Relaxed structures from a DFT study of interstitial C at the coincidence interface of Si-terminated CoSi2(111) with N-terminated wurtzite AlN(000-1)

They can include metastable forms and reference structures, such as a clean host or a free molecule. Learned potentials proposed many of the starting structures, and made any amorphous part.

A slab (Al52CCo36N52Si72, net moment 5.9 μB), relaxed in r2SCAN with the first 53 atoms held:
213
Lattice="11.2757 0 0 -5.6379 9.765 0 0 0 33.66" pbc="T T F"
N 0.176 6.709 13.651
N 9.715 0.719 13.846
N 4.488 2.232 13.799
N 7.559 2.936 13.782
N -0.649 3.712 13.794
N 2.351 4.533 13.793
N 5.415 5.24 13.789
N -2.798 5.924 13.778
N 3.19 7.514 13.79
N 6.253 8.213 13.85
N -2.012 8.928 13.806
N 0.988 9.7 13.783
N 1.488 1.466 13.862
Al 6.229 1.706 14.346
Al 3.259 0.918 14.441
Al 9.303 2.517 14.44
Al 4.09 4 14.354
Al 7.144 4.7 14.353
Al -1.04 5.482 14.376
Al 1.856 6.281 14.371
Al 4.889 6.96 14.434
Al -0.272 8.388 14.364
Al 1.117 3.248 14.46
Al -3.301 7.631 14.463
Al 2.716 9.279 14.459
Al 0.179 0.21 14.569
Si 2.111 7.807 16.637
Si -1.71 7.852 16.642
Si 2.057 1.276 16.737
Si 9.616 1.294 16.721
Si 0.177 4.501 16.654
Si 5.817 7.832 16.716
Si 5.848 1.311 16.752
Si 3.943 4.515 16.758
Si 7.682 4.557 16.756
Co 0.189 6.721 16.759
Co 0.189 0.208 17.189
Co 3.943 0.233 17.203
Co 7.775 0.165 17.151
Co -1.701 3.445 17.211
Co 1.996 3.418 17.222
Co 3.966 6.725 17.178
Co -3.564 6.808 17.154
Co 5.824 3.458 17.36
Si -1.681 5.663 17.95
Si 2.048 5.628 17.963
Si 0.211 8.884 17.974
Si 7.712 2.344 18.084
Si 0.158 2.354 18.128
Si 3.924 2.384 18.12
Si 5.842 5.656 18.052
Si -3.567 8.929 18.094
Si 3.972 8.88 18.094
C 1.917 6.208 5.007
N 1.919 6.219 6.204
N 1.041 3.204 6.502
N 4.101 3.962 6.525
N -1.125 5.454 6.525
N 4.965 6.961 6.512
N -0.253 8.486 6.52
N 2.779 9.236 6.508
N 0.173 0.194 6.623
N 3.209 0.976 6.627
N 6.257 1.701 6.629
N 9.295 2.471 6.623
N 7.107 4.715 6.627
N -3.274 7.72 6.617
Al -0.632 3.755 6.901
Al 2.398 4.267 6.943
Al 5.322 5.237 6.915
Al -2.804 5.936 6.945
Al -0.007 6.774 6.94
Al 3.365 7.612 6.941
Al -1.927 8.976 6.944
Al 1.066 9.66 6.902
Al 9.67 0.679 6.954
Al 1.446 1.515 6.954
Al 4.519 2.273 6.965
Al 7.554 2.962 7.005
Al 6.222 8.164 6.954
N 9.742 0.716 8.902
N 1.487 1.446 8.902
N 4.51 2.194 8.917
N 7.556 2.961 8.924
N -0.697 3.688 8.889
N 2.342 4.49 8.853
N 5.402 5.214 8.91
N -2.876 5.979 8.893
N 0.212 6.712 8.851
N 3.201 7.459 8.851
N 6.255 8.239 8.9
N -2.015 8.973 8.892
N 1.047 9.751 8.893
Al -1.117 5.45 9.337
Al -0.25 8.482 9.341
Al 3.207 0.95 9.443
Al 6.243 1.703 9.438
Al 9.305 2.456 9.438
Al 1.045 3.216 9.376
Al 4.085 3.976 9.377
Al 7.115 4.725 9.434
Al 1.925 6.221 9.411
Al 4.949 6.967 9.378
Al -3.303 7.724 9.433
Al 2.776 9.229 9.372
Al 0.188 0.213 9.45
N 1.067 3.211 11.331
N 4.08 3.975 11.334
N -1.116 5.452 11.277
N 1.929 6.23 11.31
N 4.946 6.987 11.334
N -0.272 8.474 11.284
N 2.779 9.237 11.325
N 0.182 0.211 11.378
N 3.205 0.951 11.369
N 6.241 1.713 11.361
N 9.298 2.456 11.36
N 7.128 4.71 11.355
N -3.301 7.708 11.355
Al 0.174 6.718 11.769
Al 1.03 9.707 11.846
Al 9.72 0.706 11.906
Al 1.478 1.465 11.916
Al 4.499 2.221 11.869
Al 7.561 2.952 11.87
Al -0.667 3.716 11.852
Al 2.347 4.485 11.862
Al 5.388 5.233 11.853
Al -2.829 5.955 11.855
Al 3.211 7.492 11.858
Al 6.247 8.221 11.909
Al -1.996 8.954 11.87
Si 7.716 0.202 19.549
Si -3.57 6.734 19.539
Si 0.189 6.721 19.491
Si 3.954 6.72 19.546
Si 0.188 0.207 19.578
Si 3.945 0.216 19.566
Si -1.698 3.458 19.564
Si 2.054 3.458 19.577
Si 5.826 3.465 19.633
Co -1.669 5.65 20.227
Co 2.048 5.651 20.236
Co 0.192 8.866 20.238
Co 7.714 2.363 20.342
Co 5.833 5.652 20.324
Co -3.567 8.893 20.34
Co 3.947 8.885 20.337
Co 0.18 2.375 20.362
Co 3.934 2.375 20.364
Si 2.064 1.292 21.113
Si 5.828 1.271 21.08
Si 9.583 1.286 21.109
Si 0.187 4.559 21.082
Si 3.934 4.568 21.072
Si 7.727 4.56 21.065
Si -1.682 7.802 21.082
Si 2.065 7.8 21.084
Si 5.83 7.806 21.099
Si 7.716 2.375 22.643
Si -1.677 5.64 22.571
Si 2.068 5.639 22.577
Si 5.835 5.638 22.631
Si -3.558 8.889 22.646
Si 0.198 8.881 22.578
Si 3.954 8.886 22.645
Si 0.195 2.381 22.661
Si 3.952 2.377 22.658
Co 2.074 1.294 23.409
Co 5.834 1.279 23.376
Co 9.591 1.289 23.405
Co 0.195 4.562 23.373
Co 3.944 4.56 23.369
Co 7.725 4.555 23.363
Co -1.673 7.799 23.372
Co 2.067 7.799 23.375
Co 5.837 7.804 23.397
Si 5.835 3.466 24.138
Si 0.195 0.206 24.169
Si 3.958 0.199 24.159
Si 7.708 0.198 24.16
Si -1.679 3.472 24.153
Si 2.07 3.475 24.158
Si -3.552 6.719 24.153
Si 0.196 6.72 24.163
Si 3.948 6.722 24.154
Si 2.078 1.293 25.706
Si 5.836 1.288 25.679
Si 9.594 1.292 25.703
Si 0.198 4.554 25.677
Si 3.952 4.552 25.674
Si 7.719 4.551 25.669
Si -1.677 7.801 25.676
Si 2.073 7.802 25.678
Si 5.837 7.804 25.697
Co 3.96 0.207 26.448
Co 7.714 0.207 26.448
Co -1.681 3.466 26.441
Co 2.078 3.467 26.446
Co 5.837 3.465 26.426
Co -3.558 6.717 26.442
Co 3.956 6.718 26.442
Co 0.199 0.208 26.455
Co 0.199 6.719 26.456
Si 0.197 2.385 27.1
Si 3.963 2.382 27.089
Si 7.711 2.383 27.088
Si -1.681 5.633 27.104
Si 2.078 5.635 27.106
Si 5.838 5.628 27.087
Si -3.554 8.883 27.102
Si 0.199 8.886 27.109
Si 3.953 8.884 27.103

A slab (Al52CCo36N52Si72, net moment 3.9 μB), relaxed in r2SCAN with the first 53 atoms held:
213
Lattice="11.2757 0 0 -5.6379 9.765 0 0 0 33.66" pbc="T T F"
N 0.176 6.709 13.651
N 9.715 0.719 13.846
N 4.488 2.232 13.799
N 7.559 2.936 13.782
N -0.649 3.712 13.794
N 2.351 4.533 13.793
N 5.415 5.24 13.789
N -2.798 5.924 13.778
N 3.19 7.514 13.79
N 6.253 8.213 13.85
N -2.012 8.928 13.806
N 0.988 9.7 13.783
N 1.488 1.466 13.862
Al 6.229 1.706 14.346
Al 3.259 0.918 14.441
Al 9.303 2.517 14.44
Al 4.09 4 14.354
Al 7.144 4.7 14.353
Al -1.04 5.482 14.376
Al 1.856 6.281 14.371
Al 4.889 6.96 14.434
Al -0.272 8.388 14.364
Al 1.117 3.248 14.46
Al -3.301 7.631 14.463
Al 2.716 9.279 14.459
Al 0.179 0.21 14.569
Si 2.111 7.807 16.637
Si -1.71 7.852 16.642
Si 2.057 1.276 16.737
Si 9.616 1.294 16.721
Si 0.177 4.501 16.654
Si 5.817 7.832 16.716
Si 5.848 1.311 16.752
Si 3.943 4.515 16.758
Si 7.682 4.557 16.756
Co 0.189 6.721 16.759
Co 0.189 0.208 17.189
Co 3.943 0.233 17.203
Co 7.775 0.165 17.151
Co -1.701 3.445 17.211
Co 1.996 3.418 17.222
Co 3.966 6.725 17.178
Co -3.564 6.808 17.154
Co 5.824 3.458 17.36
Si -1.681 5.663 17.95
Si 2.048 5.628 17.963
Si 0.211 8.884 17.974
Si 7.712 2.344 18.084
Si 0.158 2.354 18.128
Si 3.924 2.384 18.12
Si 5.842 5.656 18.052
Si -3.567 8.929 18.094
Si 3.972 8.88 18.094
C 3.727 5.692 6.266
N 4.057 4.326 6.442
N 2.415 6.066 6.351
N 4.726 6.676 6.436
N 0.14 0.115 6.523
N 3.198 1.013 6.52
N 1.016 3.133 6.533
N 7.22 4.698 6.507
N -1.05 5.453 6.525
N -0.256 8.505 6.52
N 2.736 9.291 6.519
N 6.203 1.794 6.608
N 9.306 2.449 6.634
N -3.306 7.693 6.584
Al 9.72 0.656 6.928
Al 1.433 1.395 6.878
Al 4.428 2.273 6.896
Al -0.64 3.733 6.92
Al -2.773 5.896 6.902
Al 0.04 6.794 6.918
Al 6.193 8.179 6.902
Al -1.964 9.04 6.886
Al 1.028 9.729 6.91
Al 7.577 3.015 6.978
Al 2.212 4.322 7.028
Al 3.163 7.662 7.017
Al 5.638 5.149 7.095
N 4.504 2.276 8.836
N 0.244 6.723 8.831
N 6.222 8.158 8.833
N 6.659 0.009 8.891
N 9.725 0.716 8.904
N 1.466 1.427 8.894
N 7.567 2.951 8.924
N -0.693 3.688 8.899
N 2.343 4.456 8.91
N -2.834 5.988 8.888
N 3.218 7.488 8.904
N -2.022 8.968 8.862
N 5.412 5.212 8.962
Al -1.094 5.46 9.332
Al -0.265 8.489 9.325
Al 0.175 0.183 9.381
Al 3.2 0.963 9.355
Al 6.233 1.736 9.42
Al 9.304 2.448 9.44
Al 1.034 3.168 9.402
Al 7.173 4.72 9.434
Al 1.935 6.22 9.419
Al -3.299 7.714 9.404
Al 2.759 9.265 9.394
Al 4.079 3.986 9.457
Al 4.939 6.963 9.457
N 0.18 0.19 11.349
N 3.215 0.959 11.328
N 6.227 1.723 11.35
N 1.064 3.202 11.347
N -1.104 5.455 11.276
N 1.931 6.229 11.316
N -3.308 7.713 11.339
N -0.275 8.473 11.275
N 2.767 9.245 11.338
N 9.301 2.456 11.366
N 4.083 3.978 11.366
N 7.14 4.712 11.357
N 4.944 6.983 11.367
Al -2.819 5.963 11.848
Al 0.177 6.723 11.772
Al -2 8.962 11.848
Al 1.017 9.715 11.842
Al 9.727 0.704 11.897
Al 1.48 1.448 11.889
Al 4.493 2.213 11.88
Al 7.562 2.95 11.865
Al -0.668 3.716 11.854
Al 2.337 4.482 11.87
Al 5.404 5.229 11.87
Al 3.202 7.5 11.867
Al 6.252 8.224 11.918
Si 7.717 0.202 19.549
Si -3.569 6.734 19.539
Si 0.19 6.722 19.49
Si 3.954 6.72 19.546
Si 0.188 0.207 19.578
Si 3.945 0.217 19.566
Si -1.698 3.458 19.564
Si 2.054 3.458 19.577
Si 5.826 3.465 19.633
Co -1.668 5.651 20.227
Co 2.048 5.651 20.236
Co 0.193 8.866 20.238
Co 7.715 2.363 20.342
Co 5.833 5.652 20.324
Co -3.567 8.893 20.34
Co 3.947 8.885 20.337
Co 0.18 2.375 20.362
Co 3.935 2.376 20.364
Si 2.064 1.292 21.113
Si 5.828 1.271 21.08
Si 9.584 1.286 21.109
Si 0.188 4.559 21.082
Si 3.934 4.569 21.072
Si 7.727 4.56 21.065
Si -1.682 7.802 21.082
Si 2.066 7.8 21.084
Si 5.83 7.806 21.099
Si 7.716 2.376 22.643
Si -1.677 5.64 22.571
Si 2.069 5.639 22.577
Si 5.836 5.638 22.631
Si -3.557 8.889 22.646
Si 0.198 8.881 22.578
Si 3.954 8.886 22.645
Si 0.195 2.381 22.661
Si 3.953 2.378 22.658
Co 2.074 1.294 23.409
Co 5.835 1.279 23.376
Co 9.592 1.29 23.405
Co 0.196 4.562 23.372
Co 3.945 4.56 23.369
Co 7.726 4.556 23.362
Co -1.673 7.799 23.372
Co 2.068 7.799 23.375
Co 5.837 7.805 23.396
Si 5.836 3.466 24.138
Si 0.196 0.206 24.169
Si 3.959 0.199 24.159
Si 7.709 0.198 24.16
Si -1.679 3.472 24.153
Si 2.071 3.475 24.158
Si -3.551 6.719 24.153
Si 0.197 6.72 24.163
Si 3.949 6.722 24.154
Si 2.078 1.293 25.706
Si 5.837 1.288 25.679
Si 9.595 1.292 25.703
Si 0.198 4.554 25.677
Si 3.953 4.552 25.674
Si 7.72 4.552 25.669
Si -1.676 7.802 25.676
Si 2.074 7.802 25.678
Si 5.837 7.804 25.697
Co 3.96 0.207 26.448
Co 7.715 0.208 26.448
Co -1.681 3.466 26.441
Co 2.079 3.467 26.446
Co 5.838 3.465 26.426
Co -3.557 6.717 26.442
Co 3.957 6.718 26.442
Co 0.2 0.208 26.455
Co 0.2 6.719 26.455
Si 0.198 2.386 27.1
Si 3.963 2.382 27.089
Si 7.712 2.383 27.088
Si -1.68 5.633 27.103
Si 2.079 5.635 27.106
Si 5.838 5.629 27.087
Si -3.554 8.883 27.102
Si 0.2 8.886 27.109
Si 3.953 8.884 27.103

A slab (Al52Co36N52Si72, net moment 8 μB), relaxed in r2SCAN with the first 53 atoms held:
212
Lattice="11.2757 0 0 -5.6379 9.765 0 0 0 33.66" pbc="T T F"
N 0.176 6.709 13.651
N 9.715 0.719 13.846
N 4.488 2.232 13.799
N 7.559 2.936 13.782
N -0.649 3.712 13.794
N 2.351 4.533 13.793
N 5.415 5.24 13.789
N -2.798 5.924 13.778
N 3.19 7.514 13.79
N 6.253 8.213 13.85
N -2.012 8.928 13.806
N 0.988 9.7 13.783
N 1.488 1.466 13.862
Al 6.229 1.706 14.346
Al 3.259 0.918 14.441
Al 9.303 2.517 14.44
Al 4.09 4 14.354
Al 7.144 4.7 14.353
Al -1.04 5.482 14.376
Al 1.856 6.281 14.371
Al 4.889 6.96 14.434
Al -0.272 8.388 14.364
Al 1.117 3.248 14.46
Al -3.301 7.631 14.463
Al 2.716 9.279 14.459
Al 0.179 0.21 14.569
Si 2.111 7.807 16.637
Si -1.71 7.852 16.642
Si 2.057 1.276 16.737
Si 9.616 1.294 16.721
Si 0.177 4.501 16.654
Si 5.817 7.832 16.716
Si 5.848 1.311 16.752
Si 3.943 4.515 16.758
Si 7.682 4.557 16.756
Co 0.189 6.721 16.759
Co 0.189 0.208 17.189
Co 3.943 0.233 17.203
Co 7.775 0.165 17.151
Co -1.701 3.445 17.211
Co 1.996 3.418 17.222
Co 3.966 6.725 17.178
Co -3.564 6.808 17.154
Co 5.824 3.458 17.36
Si -1.681 5.663 17.95
Si 2.048 5.628 17.963
Si 0.211 8.884 17.974
Si 7.712 2.344 18.084
Si 0.158 2.354 18.128
Si 3.924 2.384 18.12
Si 5.842 5.656 18.052
Si -3.567 8.929 18.094
Si 3.972 8.88 18.094
N 3.211 0.96 6.532
N 1.05 3.216 6.526
N 7.11 4.719 6.509
N 1.911 6.223 6.546
N -3.294 7.721 6.536
N 2.779 9.225 6.494
N 0.181 0.22 6.617
N 6.248 1.719 6.625
N 9.28 2.459 6.617
N 4.078 3.965 6.628
N -1.132 5.463 6.618
N 4.944 6.975 6.621
N -0.263 8.479 6.62
Al 9.672 0.66 6.945
Al 1.521 1.506 6.914
Al -0.634 3.69 6.949
Al 2.294 4.487 6.909
Al -2.922 5.977 6.9
Al 0.223 6.706 6.947
Al 3.158 7.498 6.896
Al -2.051 8.991 6.915
Al 1.109 9.711 6.938
Al 4.468 2.17 6.966
Al 7.534 3.035 6.952
Al 5.438 5.202 6.955
Al 6.3 8.215 6.961
N 9.737 0.723 8.892
N 1.47 1.445 8.894
N 4.523 2.225 8.911
N 7.558 2.942 8.903
N -0.696 3.712 8.889
N 2.363 4.451 8.888
N 5.372 5.228 8.906
N -2.85 5.964 8.883
N 0.166 6.724 8.891
N 3.235 7.481 8.882
N 6.238 8.23 8.901
N -1.988 8.972 8.888
N 1.033 9.73 8.887
Al 1.934 6.218 9.343
Al 0.182 0.214 9.444
Al 3.206 0.954 9.391
Al 6.248 1.708 9.432
Al 9.294 2.458 9.431
Al 1.056 3.203 9.383
Al 4.08 3.974 9.433
Al 7.123 4.716 9.378
Al -1.133 5.462 9.399
Al 4.942 6.981 9.431
Al -3.288 7.716 9.382
Al -0.27 8.481 9.403
Al 2.787 9.229 9.376
N 3.206 0.953 11.347
N 1.062 3.21 11.336
N 7.124 4.709 11.328
N -1.117 5.447 11.307
N 1.927 6.23 11.285
N -3.302 7.709 11.334
N -0.27 8.477 11.314
N 2.776 9.243 11.326
N 0.18 0.209 11.376
N 6.242 1.71 11.356
N 9.3 2.458 11.354
N 4.086 3.975 11.36
N 4.949 6.984 11.359
Al -2.839 5.958 11.848
Al 0.183 6.715 11.772
Al 9.721 0.708 11.906
Al 1.481 1.462 11.906
Al 4.499 2.213 11.87
Al 7.559 2.956 11.86
Al -0.667 3.711 11.864
Al 2.343 4.491 11.854
Al 5.396 5.23 11.864
Al 3.204 7.49 11.851
Al 6.254 8.223 11.908
Al -2.004 8.957 11.863
Al 1.032 9.712 11.858
Si 7.716 0.202 19.548
Si -3.569 6.734 19.539
Si 0.19 6.722 19.491
Si 3.954 6.72 19.546
Si 0.188 0.207 19.578
Si 3.945 0.217 19.566
Si -1.698 3.459 19.564
Si 2.054 3.458 19.577
Si 5.826 3.465 19.633
Co -1.668 5.651 20.227
Co 2.048 5.651 20.236
Co 0.193 8.866 20.238
Co 7.715 2.363 20.342
Co 5.833 5.652 20.324
Co -3.567 8.893 20.34
Co 3.947 8.885 20.337
Co 0.18 2.375 20.362
Co 3.935 2.376 20.364
Si 2.064 1.292 21.113
Si 5.828 1.271 21.08
Si 9.584 1.286 21.109
Si 0.188 4.559 21.082
Si 3.934 4.569 21.071
Si 7.727 4.56 21.065
Si -1.682 7.802 21.082
Si 2.066 7.8 21.084
Si 5.83 7.806 21.099
Si 7.716 2.376 22.643
Si -1.677 5.64 22.571
Si 2.068 5.639 22.577
Si 5.836 5.638 22.631
Si -3.557 8.889 22.646
Si 0.198 8.881 22.578
Si 3.954 8.886 22.645
Si 0.195 2.381 22.661
Si 3.953 2.377 22.658
Co 2.074 1.294 23.409
Co 5.835 1.279 23.376
Co 9.592 1.29 23.405
Co 0.196 4.562 23.372
Co 3.945 4.56 23.369
Co 7.726 4.555 23.362
Co -1.673 7.799 23.372
Co 2.068 7.799 23.374
Co 5.837 7.805 23.396
Si 5.836 3.466 24.138
Si 0.196 0.206 24.169
Si 3.959 0.199 24.159
Si 7.709 0.198 24.16
Si -1.679 3.472 24.153
Si 2.071 3.475 24.158
Si -3.551 6.719 24.153
Si 0.197 6.72 24.163
Si 3.949 6.722 24.154
Si 2.078 1.293 25.706
Si 5.837 1.288 25.679
Si 9.595 1.292 25.703
Si 0.198 4.554 25.677
Si 3.953 4.552 25.674
Si 7.72 4.551 25.669
Si -1.676 7.802 25.676
Si 2.074 7.802 25.678
Si 5.837 7.804 25.697
Co 3.96 0.207 26.448
Co 7.715 0.207 26.448
Co -1.681 3.466 26.441
Co 2.079 3.467 26.446
Co 5.837 3.465 26.426
Co -3.557 6.717 26.442
Co 3.957 6.718 26.442
Co 0.2 0.208 26.455
Co 0.2 6.719 26.455
Si 0.198 2.386 27.1
Si 3.963 2.382 27.089
Si 7.712 2.383 27.088
Si -1.68 5.633 27.103
Si 2.079 5.635 27.106
Si 5.838 5.629 27.087
Si -3.554 8.883 27.102
Si 0.2 8.886 27.109
Si 3.953 8.884 27.103

A slab (Al52CCo36N52Si72, net moment 7.1 μB), relaxed in r2SCAN with the first 53 atoms held:
213
Lattice="11.2757 0 0 -5.6379 9.765 0 0 0 33.66" pbc="T T F"
N 0.176 6.709 13.651
N 9.715 0.719 13.846
N 4.488 2.232 13.799
N 7.559 2.936 13.782
N -0.649 3.712 13.794
N 2.351 4.533 13.793
N 5.415 5.24 13.789
N -2.798 5.924 13.778
N 3.19 7.514 13.79
N 6.253 8.213 13.85
N -2.012 8.928 13.806
N 0.988 9.7 13.783
N 1.488 1.466 13.862
Al 6.229 1.706 14.346
Al 3.259 0.918 14.441
Al 9.303 2.517 14.44
Al 4.09 4 14.354
Al 7.144 4.7 14.353
Al -1.04 5.482 14.376
Al 1.856 6.281 14.371
Al 4.889 6.96 14.434
Al -0.272 8.388 14.364
Al 1.117 3.248 14.46
Al -3.301 7.631 14.463
Al 2.716 9.279 14.459
Al 0.179 0.21 14.569
Si 2.111 7.807 16.637
Si -1.71 7.852 16.642
Si 2.057 1.276 16.737
Si 9.616 1.294 16.721
Si 0.177 4.501 16.654
Si 5.817 7.832 16.716
Si 5.848 1.311 16.752
Si 3.943 4.515 16.758
Si 7.682 4.557 16.756
Co 0.189 6.721 16.759
Co 0.189 0.208 17.189
Co 3.943 0.233 17.203
Co 7.775 0.165 17.151
Co -1.701 3.445 17.211
Co 1.996 3.418 17.222
Co 3.966 6.725 17.178
Co -3.564 6.808 17.154
Co 5.824 3.458 17.36
Si -1.681 5.663 17.95
Si 2.048 5.628 17.963
Si 0.211 8.884 17.974
Si 7.712 2.344 18.084
Si 0.158 2.354 18.128
Si 3.924 2.384 18.12
Si 5.842 5.656 18.052
Si -3.567 8.929 18.094
Si 3.972 8.88 18.094
N 3.216 0.968 6.536
N 9.28 2.467 6.5
N 4.081 3.969 6.55
N -1.122 5.464 6.548
N 4.951 6.968 6.5
N -0.26 8.471 6.539
N 0.175 0.207 6.617
N 6.244 1.714 6.627
N 1.04 3.209 6.616
N 7.112 4.72 6.625
N 1.91 6.225 6.621
N -3.29 7.731 6.614
N 2.782 9.23 6.614
Al 9.705 0.784 6.948
Al 4.462 2.234 6.927
Al -0.749 3.72 6.897
Al 5.327 5.244 6.912
Al 0.122 6.737 6.909
Al 3.281 7.458 6.939
Al 6.202 8.173 6.949
Al -1.95 9.019 6.909
Al 1.001 9.682 6.95
Al 1.532 1.44 6.964
Al 7.609 2.946 6.953
Al 2.391 4.451 6.957
Al -2.806 5.96 6.951
N 9.731 0.691 8.894
N 1.466 1.464 8.903
N 4.523 2.202 8.908
N 7.544 2.968 8.904
N -0.668 3.696 8.882
N 2.34 4.465 8.896
N 5.394 5.22 8.901
N -2.875 5.972 8.891
N 0.197 6.716 8.888
N 3.206 7.483 8.887
N 6.259 8.24 8.896
N -2.011 8.961 8.887
N 1.062 9.745 8.892
Al -1.113 5.454 9.343
Al -0.262 8.475 9.348
Al 0.181 0.21 9.448
Al 3.212 0.951 9.394
Al 6.247 1.719 9.431
Al 9.299 2.458 9.382
Al 1.045 3.213 9.432
Al 4.093 3.964 9.385
Al 7.111 4.718 9.427
Al 1.918 6.223 9.403
Al 4.954 6.976 9.384
Al -3.296 7.723 9.428
Al 2.784 9.229 9.428
N 3.204 0.952 11.349
N 9.299 2.456 11.332
N 4.084 3.975 11.339
N -1.12 5.448 11.282
N 1.931 6.23 11.313
N 4.948 6.987 11.336
N -0.27 8.48 11.29
N 2.777 9.241 11.349
N 0.181 0.21 11.376
N 6.243 1.71 11.357
N 1.065 3.21 11.357
N 7.126 4.71 11.351
N -3.302 7.707 11.354
Al 0.175 6.718 11.764
Al 9.723 0.715 11.907
Al 1.482 1.46 11.916
Al 4.498 2.216 11.862
Al 7.564 2.951 11.859
Al -0.674 3.714 11.855
Al 2.351 4.488 11.864
Al 5.39 5.232 11.856
Al -2.831 5.955 11.854
Al 3.212 7.489 11.862
Al 6.249 8.222 11.91
Al -1.998 8.958 11.861
Al 1.026 9.711 11.857
Si -3.569 6.734 19.548
Si 0.187 6.718 19.498
Si 3.952 6.716 19.547
Si 0.189 0.21 19.582
Si 3.941 0.217 19.567
Si 7.713 0.201 19.551
Si -1.696 3.458 19.567
Si 2.055 3.458 19.573
Si 5.822 3.466 19.633
Co -1.666 5.645 20.239
Co 2.045 5.651 20.233
Co 0.189 8.865 20.24
Co 7.712 2.364 20.343
Co 5.832 5.652 20.331
Co -3.569 8.898 20.349
Co 3.946 8.883 20.339
Co 0.185 2.378 20.362
Co 3.934 2.373 20.355
Si 5.825 1.271 21.086
Si 9.586 1.288 21.111
Si 0.19 4.557 21.118
Si 3.933 4.566 21.088
Si 7.727 4.559 21.086
Si -1.686 7.8 21.092
Si 2.063 7.801 21.093
Si 5.829 7.808 21.12
Si 2.065 1.296 21.151
Si 0.192 2.386 22.65
Si 3.945 2.375 22.629
Si 7.716 2.378 22.642
Si -1.677 5.629 22.593
Si 2.055 5.646 22.555
Si 5.824 5.641 22.631
Si 0.187 8.882 22.58
Si 3.949 8.898 22.643
Si -3.573 8.91 22.665
Co 5.82 1.284 23.383
Co 9.594 1.3 23.405
Co 0.213 4.555 23.429
Co 3.909 4.551 23.385
Co 7.717 4.553 23.393
Co -1.686 7.8 23.378
Co 2.058 7.795 23.384
Co 5.824 7.815 23.425
Co 2.071 1.326 23.463
Si 7.707 0.206 24.14
Si 5.852 3.442 24.15
Si 0.194 0.223 24.201
Si 3.951 0.196 24.168
Si -1.675 3.474 24.186
Si 2.061 3.477 24.19
Si -3.564 6.721 24.186
Si 0.182 6.729 24.175
Si 3.931 6.763 24.17
Si 4.154 4.677 25.512
Si 5.829 1.298 25.674
Si 9.58 1.297 25.688
Si 0.255 4.526 25.731
Si 7.699 4.53 25.703
Si -1.696 7.805 25.685
Si 2.069 7.806 25.677
Si 5.797 7.817 25.729
Si 2.071 1.383 25.752
C 1.811 3.33 26.347
Co 7.703 0.211 26.415
Co 0.212 0.25 26.488
Co 3.898 0.22 26.466
Co -1.651 3.475 26.476
Co 5.78 3.482 26.505
Co -3.585 6.715 26.493
Co 0.166 6.68 26.474
Co 3.934 6.676 26.526
Si 7.701 2.389 27.093
Si -1.734 5.644 27.103
Si -3.582 8.853 27.1
Si 0.179 8.888 27.063
Si 3.945 8.889 27.107
Si 0.196 2.396 27.158
Si 5.85 5.646 27.168
Si 4.179 2.153 27.37
Co 3.283 4.171 27.388
Si 1.977 5.956 27.385
